Relaxed structures from a DFT study of these cases:
- a Si dangling bond (backed by three Si, a centre of the Pb family) with added S near the interface of Si4O5N2 on Si(001)
- a Si dangling bond (backed by three Si, a centre of the Pb family) near the interface of Si4O5N2 on Si(001)

They can include metastable forms and reference structures, such as a clean host or a free molecule. Learned potentials proposed many of the starting structures, and made any amorphous part.

A periodic cell (H5N22O54SSi154, net moment 1 μB), relaxed in r2SCAN:
236
Lattice="11.5491 0 0 0 11.5491 0 -0.5436 -0.5228 28.8671" pbc="T T T"
O 10.91 7.295 0.172
O 0.395 11.348 0.298
O 3.305 11.322 0.327
Si 10.3 11.421 0.5
Si 2.19 3.558 0.648
Si 9.295 3.847 0.563
O 5.147 6.025 0.588
Si 4.572 7.537 0.65
Si 4.948 11.257 0.627
Si 5.188 3.282 0.819
Si 9.465 7.451 1.009
Si 2.272 7.583 1.012
Si 1.845 11.348 1.118
Si 9.562 1.791 1.808
O 5.559 8.07 1.833
Si 5.469 5.233 2.03
Si 1.794 5.521 2.019
Si 9.554 9.581 1.961
Si 5.487 1.459 2.132
Si 1.837 1.824 2.226
Si 9.379 5.514 2.226
Si 5.538 9.661 2.282
Si 1.82 9.418 2.374
Si 7.586 1.714 3.259
Si 11.355 1.85 3.407
Si 11.406 5.549 3.421
Si 7.389 5.594 3.412
Si 7.619 9.645 3.388
Si 3.65 5.553 3.502
Si 11.342 9.447 3.51
Si 3.697 1.717 3.626
Si 3.692 9.558 3.733
Si 7.501 3.639 4.729
Si 7.503 7.598 4.698
Si 7.586 -0.074 4.815
Si 11.363 7.488 4.803
Si 11.367 11.438 4.779
Si 3.704 3.677 4.91
Si 11.385 3.692 4.852
Si 3.704 7.505 4.869
Si 3.645 11.439 5.046
Si 9.416 7.514 6.125
Si 1.751 3.669 6.231
Si 5.649 3.659 6.211
Si 9.422 3.684 6.153
Si 1.741 7.52 6.18
Si 5.647 7.543 6.178
Si 1.672 11.422 6.249
Si 5.662 11.415 6.217
Si 9.482 11.427 6.188
Si 5.66 5.613 7.546
Si 9.434 5.611 7.526
Si 1.716 9.46 7.529
Si 5.627 9.468 7.545
Si 9.456 9.456 7.499
Si 1.731 1.767 7.608
Si 5.634 1.754 7.59
Si 9.465 1.778 7.563
Si 1.754 5.614 7.571
Si 3.687 1.737 8.916
Si 7.549 1.743 8.935
Si 3.708 5.616 8.906
Si 7.554 5.609 8.933
Si 11.364 5.612 8.918
Si 3.657 9.477 8.862
Si 7.552 9.465 8.898
Si 11.366 9.464 8.898
Si 11.373 1.762 8.955
Si 3.67 7.576 10.246
Si -0.162 -0.182 10.306
Si 7.555 -0.184 10.301
Si -0.163 3.679 10.291
Si 3.696 3.662 10.254
Si 7.542 3.667 10.265
Si -0.163 7.564 10.267
Si 7.552 7.554 10.267
Si 3.674 11.361 10.274
Si 5.599 -0.207 11.627
Si 1.784 3.641 11.631
Si 9.451 3.635 11.618
Si 5.616 3.661 11.612
Si 1.758 7.533 11.65
Si 5.6 7.612 11.589
Si 9.476 7.598 11.626
Si 1.777 -0.195 11.678
Si 9.476 -0.163 11.685
Si 9.478 5.608 12.84
Si 5.527 5.654 12.854
Si 1.779 1.733 13.046
Si 5.619 1.713 12.964
Si 1.753 5.563 12.969
Si 9.475 1.756 13.063
Si 1.823 9.435 13.07
Si 5.661 9.473 13.07
Si 9.472 9.486 13.08
Si 7.51 5.76 14.039
Si -0.222 5.454 14.252
Si 3.673 5.601 14.333
Si -0.142 1.74 14.448
Si 3.743 1.725 14.366
Si 7.504 1.711 14.38
Si -0.126 9.438 14.408
Si 3.765 9.37 14.467
Si 7.573 9.602 14.514
Si 7.323 3.847 15.283
Si -0.132 7.377 15.538
Si 7.524 7.526 15.595
Si -0.153 -0.199 15.817
Si 3.819 -0.212 15.753
Si -0.272 3.647 15.848
Si 3.633 3.644 15.796
Si 3.736 7.422 15.867
Si 7.643 -0.031 16.057
Si 9.06 3.864 16.751
Si 5.62 4.412 16.816
Si 9.48 7.082 16.792
Si 1.682 6.913 16.937
Si 1.849 0.053 16.978
Si 5.773 6.769 16.955
Si 1.643 4.398 17.165
Si 5.609 -0.064 17.329
S 2.55 2.076 17.292
N 9.28 5.427 17.431
Si 9.698 -0.03 17.481
O 8.315 2.746 17.771
O 1.374 7.9 18.225
O 5.359 10.108 18.246
N 5.681 1.327 18.431
O 6.06 3.939 18.359
N 9.758 7.636 18.431
O 10.243 1.13 18.535
O 6.272 6.972 18.509
O 9.477 10.24 18.457
Si 6.921 2.581 18.609
O 1.879 4.184 18.79
Si 9.676 6.009 18.973
Si 1.847 -0.009 19.366
Si 9.373 8.949 19.43
O 11.093 5.443 19.511
N 3.554 -0.079 19.634
O 3.401 8.691 19.605
Si 4.416 9.962 19.589
Si 1.79 8.403 19.7
Si 4.512 1.37 19.763
N 1.036 1.561 19.927
Si 7.114 7.078 19.896
Si 10.862 1.364 20.039
N 7.782 8.682 20.019
O 7.428 2.321 20.111
Si 1.899 3.146 20.081
N 8.452 5.937 20.14
N 1.17 10.032 20.053
N 3.47 2.587 20.569
O 1.323 7.126 20.68
O 7.547 -0.288 20.825
O 10.355 9.061 20.769
O 5.399 9.726 20.85
O 10.61 0.038 20.922
O 10.125 2.533 20.893
Si 0.418 5.718 20.86
H 6.112 6.869 20.941
O 1.261 4.301 21.142
Si 7.006 9.759 21.087
Si 7.033 1.202 21.239
Si -0.115 10.227 21.185
N 5.351 1.207 21.321
Si 8.988 5.666 21.748
H 2.875 0.585 22.079
Si 3.871 1.661 22.064
N 10.712 5.916 22.052
O 8.607 4.174 22.241
Si 9.235 2.69 22.266
O 7.977 1.671 22.466
O 8.066 6.705 22.576
O 7.318 9.287 22.619
O 0.529 10.387 22.676
Si 7.213 7.836 23.335
O 5.624 7.455 23.376
O 3.954 2.071 23.645
O 10.166 2.458 23.557
H 1.235 4.758 23.725
Si 10.938 6.186 23.737
O 10.779 7.768 24.096
Si 1.002 10.91 24.165
H 7.064 4.399 24.346
N 0.844 5.484 24.312
O 3.214 8.114 24.343
O 2.511 -0.047 24.36
O 9.631 5.549 24.478
O 0.048 0.573 24.632
Si 4.693 7.534 24.696
Si 3.578 1.06 24.906
Si 10.48 1.689 24.939
N 7.82 7.767 24.937
N 0.869 9.508 25.135
N 7.096 4.97 25.179
Si 8.369 6.105 25.331
O 4.906 0.287 25.421
O 4.588 6.049 25.382
Si 10.897 8.78 25.361
O 9.78 9.939 25.441
O 9.201 0.947 25.606
Si 2.185 8.522 25.551
N 5.366 8.64 25.83
O 10.998 2.81 25.97
Si 1.338 5.566 25.964
Si 7.048 8.851 26.049
N 7.264 10.572 26.029
O 3.022 1.969 26.126
Si 5.72 5.165 26.173
O 1.799 7.095 26.22
Si 8.89 11.041 26.247
O 2.467 4.487 26.397
Si 5.922 -0.063 26.654
O 10.874 7.941 26.741
O 2.946 9.398 26.665
N 5.087 3.69 26.796
Si 3.393 3.301 27.01
N -0.005 5.274 27.01
N 8.859 6.178 26.955
Si 4.441 9.12 27.179
O 6.484 1.316 27.297
Si -0.403 3.633 27.344
O 6.283 6.053 27.424
Si 10.451 6.53 27.432
O 7.439 8.402 27.569
O 9.218 11.032 27.84
Si 6.071 2.768 27.925
N 5.093 10.556 27.883
Si 7.614 6.814 27.959
O 0.712 2.844 28.197
O 4.365 7.904 28.225
O 9.878 3.603 28.312
O 7.421 3.461 28.483
H 1.209 7.304 28.525
N 3.183 2.988 28.725

A periodic cell (H5N22O54SSi154, charge +1), relaxed in r2SCAN:
236
Lattice="11.5491 0 0 0 11.5491 0 -0.5436 -0.5228 28.8671" pbc="T T T"
O 10.918 7.301 0.176
O 0.392 11.347 0.294
O 3.299 11.321 0.314
Si 10.298 11.418 0.487
Si 2.197 3.551 0.636
Si 9.297 3.844 0.571
O 5.143 6.024 0.586
Si 4.565 7.534 0.649
Si 4.941 11.25 0.615
Si 5.202 3.282 0.818
Si 9.468 7.446 1.01
Si 2.264 7.59 1.004
Si 1.842 11.348 1.111
Si 9.552 1.787 1.801
O 5.538 8.069 1.844
Si 5.463 5.236 2.029
Si 1.782 5.524 2.003
Si 9.541 9.584 1.952
Si 5.478 1.455 2.126
Si 1.829 1.826 2.217
Si 9.366 5.515 2.231
Si 5.521 9.663 2.279
Si 1.808 9.421 2.372
Si 7.572 1.723 3.248
Si 11.344 1.861 3.395
Si 7.375 5.611 3.41
Si 11.395 5.56 3.417
Si 7.604 9.659 3.378
Si 3.634 5.561 3.491
Si 11.325 9.459 3.505
Si 3.686 1.727 3.616
Si 3.676 9.569 3.733
Si 7.478 3.651 4.718
Si 7.477 7.618 4.691
Si 7.565 -0.058 4.804
Si 11.365 3.704 4.844
Si 11.336 7.5 4.803
Si 11.348 11.455 4.769
Si 3.682 3.688 4.899
Si 3.68 7.513 4.864
Si 3.624 11.454 5.04
Si 9.396 3.704 6.14
Si 9.38 7.539 6.123
Si 1.649 -0.105 6.241
Si 5.641 -0.113 6.208
Si 9.459 -0.091 6.174
Si 1.729 3.686 6.221
Si 5.625 3.676 6.199
Si 1.716 7.538 6.176
Si 5.623 7.56 6.175
Si 5.628 5.626 7.537
Si 9.384 5.628 7.518
Si 1.686 9.484 7.519
Si 5.598 9.492 7.535
Si 9.418 9.495 7.484
Si 1.702 1.79 7.601
Si 5.606 1.776 7.582
Si 9.43 1.806 7.556
Si 1.721 5.628 7.564
Si 3.628 9.508 8.849
Si 3.658 1.766 8.908
Si 7.514 1.775 8.935
Si 11.339 1.799 8.942
Si 3.678 5.638 8.898
Si 7.506 5.614 8.943
Si 11.316 5.643 8.894
Si 7.519 9.508 8.89
Si 11.326 9.503 8.876
Si 3.643 7.607 10.225
Si 7.527 7.586 10.232
Si 11.34 7.601 10.23
Si 3.635 -0.156 10.264
Si 7.499 -0.138 10.31
Si 11.336 -0.145 10.287
Si 3.656 3.687 10.252
Si 7.483 3.673 10.304
Si 11.318 3.721 10.272
Si 5.588 7.665 11.549
Si 1.73 -0.15 11.65
Si 9.407 3.639 11.642
Si 1.721 3.72 11.591
Si 1.711 7.584 11.598
Si 9.44 7.597 11.598
Si 5.533 -0.145 11.652
Si 9.428 -0.146 11.676
Si 5.54 3.676 11.665
Si 9.47 5.623 12.845
Si 5.546 5.73 12.818
Si 1.728 5.644 12.937
Si 1.625 1.803 12.978
Si 1.742 9.48 13.028
Si 9.418 9.483 13.034
Si 5.496 1.724 13.086
Si 9.399 1.744 13.089
Si 5.642 9.518 13.054
Si 7.506 5.788 14.043
Si 3.692 5.867 14.233
Si 3.49 2.152 14.336
Si -0.219 5.462 14.253
Si 7.431 1.719 14.43
Si -0.199 9.399 14.36
Si 3.706 9.429 14.382
Si -0.208 1.72 14.476
Si 7.553 9.613 14.5
Si 7.323 3.873 15.291
Si -0.14 7.381 15.544
Si 7.529 7.555 15.598
Si 3.588 4.075 15.672
Si -0.212 -0.286 15.791
Si -0.266 3.643 15.848
Si 3.742 7.549 15.89
Si 7.638 -0.053 16.067
Si 3.806 10.844 16.197
S 2.995 1.368 16.395
Si 9.062 3.873 16.759
Si 5.623 4.465 16.792
Si 9.477 7.099 16.801
Si 1.681 6.947 16.947
Si 5.795 6.817 16.973
Si 1.687 4.444 17.07
Si 1.717 11.166 17.081
N 9.277 5.44 17.423
Si 5.724 -0.224 17.493
Si 9.682 -0.067 17.494
O 8.304 2.763 17.781
O 5.987 3.884 18.318
O 1.398 7.911 18.256
N 9.759 7.639 18.442
O 10.258 1.109 18.511
N 5.704 1.259 18.451
O 2.005 3.689 18.503
O 6.302 6.962 18.529
O 5.578 10.009 18.497
O 9.441 10.23 18.494
Si 6.905 2.568 18.605
Si 9.696 6.004 18.966
Si 1.873 -0.088 19.424
O 11.135 5.439 19.457
Si 9.364 8.93 19.465
N 3.596 -0.153 19.623
Si 1.831 8.359 19.747
O 3.448 8.626 19.669
Si 4.475 9.885 19.718
Si 4.567 1.287 19.802
N 1.072 1.466 19.905
Si 7.135 7.041 19.927
Si 10.885 1.316 20.018
Si 1.952 3.027 19.992
O 7.408 2.308 20.112
N 8.486 5.904 20.142
N 7.786 8.644 20.079
N 1.211 9.974 20.126
N 3.506 2.503 20.541
O 1.365 7.069 20.69
O 7.553 -0.324 20.828
Si 0.447 5.673 20.823
O 10.369 9.027 20.788
O 10.618 -0.009 20.889
O 10.172 2.498 20.874
O 1.337 4.266 20.936
H 6.127 6.79 20.957
O 5.4 9.677 21.027
Si 7.063 1.173 21.248
Si 7.028 9.727 21.159
Si -0.109 10.192 21.22
N 5.38 1.147 21.358
Si 9.024 5.627 21.751
N 10.762 5.844 22.038
H 2.897 0.534 22.077
Si 3.89 1.613 22.077
O 8.642 4.133 22.23
Si 9.286 2.656 22.258
O 8.032 1.634 22.453
O 8.112 6.681 22.571
O 7.403 9.272 22.676
O 0.508 10.403 22.706
O 5.671 7.44 23.374
Si 7.265 7.805 23.358
O 10.225 2.422 23.54
O 3.954 2.049 23.643
Si 10.973 6.15 23.731
H 1.219 4.665 23.78
O 10.818 7.737 24.07
Si 1.014 10.9 24.198
N 0.874 5.452 24.316
O 3.243 8.09 24.333
O 2.53 -0.069 24.362
H 7.098 4.353 24.354
O 9.658 5.523 24.467
O 0.085 0.571 24.692
Si 4.724 7.512 24.688
Si 3.593 1.039 24.917
Si 10.492 1.675 24.949
N 7.858 7.728 24.955
N 0.888 9.48 25.133
N 7.124 4.936 25.178
Si 8.4 6.064 25.342
Si 10.913 8.751 25.345
O 4.929 0.273 25.416
O 4.616 6.022 25.362
O 9.8 9.917 25.419
Si 2.211 8.501 25.54
O 9.201 0.922 25.573
N 5.391 8.612 25.829
O 10.959 2.817 25.979
Si 1.359 5.55 25.973
N 7.28 10.544 26.025
O 3.036 1.95 26.13
Si 7.072 8.822 26.054
Si 5.741 5.139 26.165
O 1.818 7.079 26.212
Si 8.906 11.018 26.227
O 2.488 4.471 26.394
O 2.971 9.384 26.648
Si 5.942 -0.084 26.653
O 10.878 7.913 26.722
N 5.104 3.667 26.789
Si 3.41 3.285 27.011
N 0.019 5.262 27.023
N 8.88 6.136 26.966
Si 4.462 9.1 27.172
O 6.501 1.294 27.3
Si -0.393 3.625 27.357
O 6.297 6.032 27.416
Si 10.467 6.513 27.44
O 7.463 8.375 27.572
O 9.235 11.025 27.819
Si 6.09 2.75 27.921
N 5.104 10.54 27.88
Si 7.629 6.785 27.958
O 0.738 2.819 28.172
O 4.376 7.89 28.222
O 9.918 3.612 28.364
O 7.448 3.447 28.457
H 1.205 7.324 28.517
N 3.197 2.983 28.725

A periodic cell (H5N22O54SSi154, charge +1), relaxed in r2SCAN:
236
Lattice="11.5491 0 0 0 11.5491 0 -0.5436 -0.5228 28.8671" pbc="T T T"
O 10.908 7.287 0.181
O 0.395 11.343 0.302
O 3.305 11.317 0.337
Si 10.302 11.419 0.507
Si 9.29 3.84 0.555
O 5.144 6.018 0.589
Si 4.947 11.253 0.637
Si 2.182 3.555 0.667
Si 4.569 7.53 0.652
Si 5.175 3.273 0.826
Si 9.464 7.446 1.018
Si 2.271 7.573 1.018
Si 1.844 11.341 1.123
Si 9.565 1.787 1.811
O 5.563 8.062 1.832
Si 5.47 5.224 2.028
Si 1.798 5.514 2.03
Si 9.558 9.576 1.965
Si 5.488 1.452 2.14
Si 1.839 1.815 2.237
Si 9.387 5.502 2.223
Si 5.543 9.652 2.283
Si 1.822 9.409 2.375
Si 7.591 1.703 3.261
Si 11.357 1.84 3.412
Si 11.41 5.536 3.422
Si 7.395 5.578 3.406
Si 7.624 9.634 3.387
Si 3.658 5.543 3.505
Si 11.346 9.436 3.51
Si 3.701 1.706 3.633
Si 3.696 9.546 3.732
Si 7.507 3.627 4.73
Si 7.512 7.583 4.691
Si 7.593 -0.088 4.814
Si 11.373 7.473 4.796
Si 11.373 11.425 4.777
Si 3.712 3.667 4.914
Si 11.391 3.681 4.856
Si 3.712 7.493 4.866
Si 3.653 11.424 5.048
Si 9.429 7.494 6.111
Si 5.659 3.645 6.212
Si 1.759 3.657 6.231
Si 9.428 3.67 6.155
Si 1.75 7.505 6.174
Si 5.657 7.528 6.171
Si 1.678 11.406 6.246
Si 5.671 11.397 6.215
Si 9.49 11.407 6.185
Si 5.671 5.602 7.543
Si 9.444 5.601 7.524
Si 1.727 9.442 7.521
Si 5.639 9.448 7.541
Si 9.476 9.428 7.484
Si 5.646 1.736 7.586
Si 1.741 1.75 7.603
Si 9.475 1.758 7.556
Si 1.764 5.602 7.568
Si -0.166 1.742 8.947
Si 3.699 1.716 8.908
Si 7.563 1.716 8.928
Si 3.719 5.603 8.902
Si 7.565 5.602 8.93
Si 11.375 5.601 8.915
Si -0.167 9.444 8.891
Si 7.577 9.425 8.875
Si 3.665 9.454 8.855
Si 3.712 3.643 10.239
Si 7.562 3.652 10.243
Si 3.673 7.559 10.247
Si -0.152 3.661 10.276
Si 7.554 7.54 10.28
Si -0.153 7.551 10.268
Si -0.142 11.347 10.296
Si 3.692 11.337 10.263
Si 7.598 11.316 10.266
Si 1.797 3.617 11.61
Si 5.64 3.637 11.585
Si 9.464 3.625 11.602
Si 5.592 7.591 11.605
Si 9.488 7.596 11.628
Si 5.647 11.265 11.571
Si 9.5 -0.189 11.677
Si 1.764 7.511 11.657
Si 1.796 11.33 11.671
Si 5.527 5.618 12.849
Si 9.479 5.599 12.823
Si 5.741 1.639 12.854
Si 1.813 1.718 13.03
Si 9.503 1.743 13.037
Si 1.736 5.524 12.959
Si 1.827 9.418 13.075
Si 5.654 9.456 13.098
Si 9.486 9.478 13.097
Si 7.515 5.769 14.023
Si 3.876 1.586 14.2
Si -0.234 5.442 14.252
Si 3.655 5.528 14.325
Si -0.126 1.727 14.428
Si 7.545 1.694 14.368
Si -0.103 9.425 14.429
Si 3.738 9.348 14.51
Si 7.579 9.601 14.524
Si 7.349 3.845 15.239
Si 3.99 3.482 15.539
Si -0.135 7.353 15.552
Si 7.535 7.522 15.593
Si -0.137 -0.183 15.822
Si 3.833 -0.189 15.764
Si 11.165 3.618 15.829
Si 3.743 7.353 15.867
Si 7.654 -0.029 16.068
Si 9.015 3.857 16.765
Si 5.707 4.424 16.81
Si 9.476 7.064 16.806
Si 1.853 0.294 16.946
Si 1.689 6.858 16.934
S 2.583 2.515 16.964
Si 5.792 6.772 16.959
Si 5.613 -0.046 17.344
Si 1.351 4.356 17.341
Si 9.706 -0.027 17.49
N 9.28 5.408 17.456
O 8.3 2.718 17.77
O 1.399 7.826 18.232
O 5.343 10.126 18.248
N 5.65 1.35 18.446
O 6.08 3.944 18.359
N 9.744 7.632 18.436
O 10.253 1.134 18.546
O 6.269 6.975 18.514
O 9.481 10.239 18.456
Si 6.916 2.574 18.626
O 1.677 4.123 18.916
Si 9.661 6.011 19
Si 1.839 0.046 19.361
Si 9.366 8.95 19.433
O 11.085 5.466 19.549
N 3.541 -0.048 19.628
O 3.387 8.716 19.604
Si 4.405 9.984 19.595
Si 1.781 8.408 19.693
Si 4.509 1.387 19.804
Si 7.102 7.088 19.911
N 1.019 1.569 19.964
N 7.773 8.693 20.024
N 1.145 10.061 19.973
Si 10.839 1.365 20.063
O 7.426 2.317 20.123
Si 1.843 3.143 20.223
N 8.433 5.943 20.157
N 3.444 2.596 20.611
O 1.308 7.154 20.701
O 7.539 -0.281 20.835
O 10.366 9.058 20.758
O 10.591 0.036 20.937
O 10.113 2.54 20.909
Si 0.398 5.747 20.914
H 6.087 6.89 20.944
O 5.388 9.751 20.851
Si 6.997 9.766 21.1
Si -0.109 10.231 21.165
N 5.349 1.227 21.343
Si 7.035 1.206 21.262
O 1.241 4.329 21.262
Si 8.965 5.68 21.772
H 2.894 0.568 22.097
Si 3.87 1.661 22.105
N 10.683 5.942 22.077
O 8.588 4.182 22.246
Si 9.226 2.705 22.291
O 7.974 1.678 22.486
O 8.034 6.717 22.581
O 7.301 9.294 22.628
O 0.58 10.372 22.635
O 5.604 7.465 23.384
Si 7.191 7.846 23.355
O 10.161 2.483 23.574
O 3.943 2.075 23.675
H 1.195 4.751 23.736
Si 10.915 6.194 23.765
O 10.751 7.774 24.115
Si 1.001 10.898 24.148
N 0.826 5.491 24.32
O 3.201 8.118 24.35
O 2.502 -0.046 24.366
H 7.053 4.391 24.367
O 9.603 5.548 24.485
O 0.025 0.558 24.573
Si 4.678 7.539 24.71
Si 3.564 1.055 24.935
Si 10.485 1.685 24.941
N 7.803 7.772 24.95
N 0.857 9.506 25.126
N 7.078 4.974 25.192
Si 8.349 6.108 25.348
O 4.897 0.285 25.433
O 4.572 6.054 25.394
Si 10.884 8.786 25.379
O 9.77 9.944 25.456
O 9.206 0.952 25.614
Si 2.172 8.522 25.557
N 5.353 8.648 25.839
O 11.042 2.787 25.97
Si 1.327 5.566 25.973
N 7.257 10.577 26.039
O 3.004 1.963 26.148
Si 7.035 8.857 26.066
Si 5.703 5.168 26.188
O 1.787 7.095 26.227
Si 8.883 11.048 26.259
O 2.452 4.484 26.404
Si 5.916 -0.061 26.667
O 2.93 9.403 26.67
N 5.072 3.692 26.806
O 10.87 7.944 26.756
Si 3.379 3.302 27.024
N -0.02 5.269 27.012
N 8.848 6.186 26.966
Si 4.426 9.125 27.187
O 6.481 1.321 27.302
Si -0.408 3.624 27.344
O 6.272 6.059 27.434
Si 10.443 6.528 27.441
O 7.426 8.406 27.584
Si 6.057 2.768 27.934
N 5.085 10.558 27.892
O 9.212 11.038 27.85
Si 7.603 6.818 27.973
O 0.69 2.847 28.228
O 4.349 7.906 28.23
O 9.842 3.576 28.267
O 7.396 3.467 28.509
H 1.206 7.287 28.53
N 3.169 2.985 28.737

A periodic cell (H5N22O54SSi154, charge +1), relaxed in r2SCAN:
236
Lattice="11.5491 0 0 0 11.5491 0 -0.5436 -0.5228 28.8671" pbc="T T T"
O 10.909 7.297 0.174
O 3.305 11.337 0.317
O 0.395 11.357 0.295
Si 10.301 11.421 0.492
Si 2.199 3.554 0.637
Si 9.294 3.849 0.581
O 5.15 6.027 0.589
Si 4.947 11.257 0.616
Si 4.572 7.538 0.651
Si 5.207 3.285 0.819
Si 9.461 7.451 1.007
Si 2.27 7.594 1.004
Si 1.846 11.358 1.111
Si 9.558 1.792 1.808
O 5.545 8.074 1.846
Si 5.47 5.239 2.032
Si 1.788 5.528 2.002
Si 9.549 9.587 1.953
Si 5.488 1.46 2.13
Si 1.834 1.834 2.223
Si 9.365 5.523 2.235
Si 5.531 9.669 2.279
Si 1.819 9.43 2.367
Si 7.582 1.729 3.258
Si 11.351 1.87 3.404
Si 7.379 5.617 3.418
Si 11.401 5.567 3.414
Si 7.614 9.665 3.38
Si 3.641 5.567 3.492
Si 11.339 9.468 3.501
Si 3.695 1.734 3.618
Si 3.686 9.578 3.731
Si 7.492 3.66 4.728
Si 7.495 7.625 4.695
Si 7.58 -0.055 4.811
Si 11.358 7.51 4.794
Si 11.363 11.46 4.772
Si 3.694 3.696 4.903
Si 11.375 3.717 4.852
Si 3.697 7.523 4.859
Si 3.639 -0.088 5.042
Si 9.411 7.55 6.116
Si 1.665 -0.099 6.243
Si 5.655 -0.108 6.211
Si 9.477 -0.089 6.18
Si 1.744 3.696 6.227
Si 5.637 3.685 6.204
Si 9.409 3.719 6.155
Si 1.735 7.548 6.171
Si 5.638 7.571 6.173
Si 5.647 5.641 7.537
Si 9.42 5.656 7.525
Si 1.708 9.489 7.52
Si 5.616 9.497 7.538
Si 9.447 9.493 7.49
Si 1.723 1.797 7.603
Si 5.624 1.782 7.583
Si 9.454 1.81 7.56
Si 1.745 5.646 7.564
Si 3.68 1.774 8.91
Si 7.536 1.782 8.931
Si 11.364 1.8 8.948
Si 11.355 5.649 8.91
Si 3.698 5.657 8.902
Si 7.532 5.662 8.931
Si 3.647 9.513 8.856
Si 7.543 9.509 8.887
Si 11.356 9.502 8.885
Si 3.696 3.703 10.243
Si 3.653 7.622 10.246
Si 3.662 -0.15 10.267
Si -0.177 -0.145 10.293
Si 7.534 -0.145 10.298
Si -0.165 3.718 10.284
Si 7.554 3.715 10.251
Si -0.185 7.606 10.253
Si 7.509 7.614 10.269
Si 5.575 -0.136 11.634
Si 1.786 3.69 11.621
Si 9.456 3.657 11.62
Si 5.628 3.756 11.583
Si 1.734 7.573 11.637
Si 9.445 7.603 11.598
Si 5.559 7.712 11.62
Si 1.763 -0.152 11.662
Si 9.46 -0.141 11.669
Si 9.484 5.628 12.841
Si 5.55 5.744 12.844
Si 5.658 1.813 12.925
Si 1.783 1.773 13.029
Si 1.757 5.614 12.959
Si 9.398 9.487 13.026
Si 9.491 1.763 13.062
Si 1.757 9.487 13.06
Si 5.574 9.593 13.148
Si 7.523 5.794 14.048
Si -0.211 5.439 14.248
Si 3.774 1.955 14.295
Si 3.699 5.765 14.293
Si -0.219 9.357 14.341
Si 7.518 1.747 14.372
Si -0.116 1.72 14.452
Si 7.544 9.622 14.514
Si 3.613 9.5 14.564
Si 7.33 3.874 15.285
Si -0.138 7.351 15.544
Si 7.527 7.556 15.61
Si 3.615 3.894 15.709
Si -0.262 11.244 15.729
Si 3.883 0.086 15.765
Si -0.262 3.62 15.843
Si 3.717 7.518 15.923
Si 7.654 -0.019 16.036
Si 9.061 3.849 16.755
Si 5.624 4.453 16.797
Si 9.479 7.071 16.799
S 2.557 1.433 16.925
Si 5.779 6.807 16.97
Si 1.663 6.91 16.973
Si 1.687 4.409 17.069
Si 1.51 11.193 17.18
Si 5.655 -0.077 17.34
N 9.283 5.413 17.424
Si 9.671 -0.08 17.495
O 8.298 2.742 17.779
O 5.357 10.066 18.192
O 6.018 3.916 18.334
O 1.332 7.86 18.286
N 5.682 1.292 18.447
N 9.785 7.604 18.437
O 10.238 1.089 18.521
O 1.918 3.704 18.548
O 6.281 6.954 18.527
O 9.485 10.194 18.474
Si 6.901 2.579 18.616
Si 9.702 5.974 18.967
Si 9.387 8.897 19.449
Si 1.845 -0.181 19.514
O 11.129 5.395 19.473
N 3.561 -0.178 19.611
O 3.425 8.6 19.568
Si 4.438 9.872 19.552
Si 4.529 1.268 19.779
Si 1.821 8.298 19.766
N 1.048 1.398 19.927
Si 7.136 7.029 19.91
Si 10.859 1.262 20.035
Si 1.914 2.983 20.011
N 7.796 8.635 20.02
O 7.4 2.31 20.122
N 8.483 5.89 20.138
N 1.224 9.89 20.242
N 3.474 2.472 20.544
O 1.391 6.996 20.707
O 7.554 -0.326 20.793
Si 0.439 5.623 20.841
O 10.355 8.971 20.802
O 5.421 9.661 20.811
O 10.593 -0.078 20.878
O 10.154 2.443 20.893
O 1.298 4.2 20.984
H 6.138 6.801 20.953
Si 7.024 9.718 21.079
Si 7.044 1.159 21.236
N 5.36 1.12 21.334
Si -0.137 10.135 21.27
Si 9.012 5.613 21.751
N 10.749 5.832 22.044
H 2.892 0.495 22.083
Si 3.878 1.583 22.069
O 8.633 4.115 22.226
Si 9.26 2.631 22.268
O 8 1.614 22.457
O 8.093 6.67 22.563
O 7.333 9.253 22.609
O 0.436 10.408 22.761
Si 7.232 7.799 23.33
O 5.641 7.427 23.369
O 3.945 2.031 23.632
O 10.198 2.404 23.552
Si 10.965 6.148 23.734
H 1.209 4.66 23.787
O 10.818 7.737 24.075
Si 0.991 10.907 24.233
H 7.079 4.365 24.345
N 0.866 5.449 24.321
O 3.225 8.094 24.34
O 2.513 -0.071 24.371
O 9.644 5.527 24.462
O 0.081 0.585 24.739
Si 4.705 7.511 24.69
Si 3.583 1.036 24.916
N 7.841 7.739 24.928
Si 10.474 1.679 24.971
N 7.109 4.947 25.17
N 0.877 9.484 25.161
Si 8.385 6.075 25.33
O 4.918 0.269 25.414
O 4.598 6.024 25.37
Si 10.903 8.751 25.351
O 9.789 9.917 25.419
O 9.186 0.924 25.592
Si 2.201 8.503 25.555
N 5.38 8.615 25.822
O 10.931 2.832 25.99
Si 1.353 5.55 25.977
Si 7.061 8.826 26.038
N 7.271 10.547 26.018
O 3.032 1.955 26.125
Si 5.731 5.143 26.165
O 1.809 7.079 26.221
Si 8.896 11.014 26.235
O 2.482 4.471 26.4
Si 5.935 -0.081 26.649
O 10.866 7.916 26.727
O 2.966 9.382 26.662
N 5.101 3.669 26.789
Si 3.408 3.286 27.011
N 0.013 5.266 27.027
N 8.87 6.144 26.955
Si 4.461 9.102 27.175
O 6.494 1.297 27.295
Si -0.398 3.632 27.368
O 6.29 6.034 27.414
Si 10.456 6.513 27.438
O 7.458 8.379 27.555
O 9.227 11.015 27.826
Si 6.09 2.754 27.919
N 5.105 10.542 27.879
Si 7.622 6.792 27.952
O 0.738 2.822 28.172
O 4.386 7.891 28.224
O 9.925 3.628 28.388
O 7.453 3.444 28.453
H 1.204 7.327 28.519
N 3.199 2.983 28.726
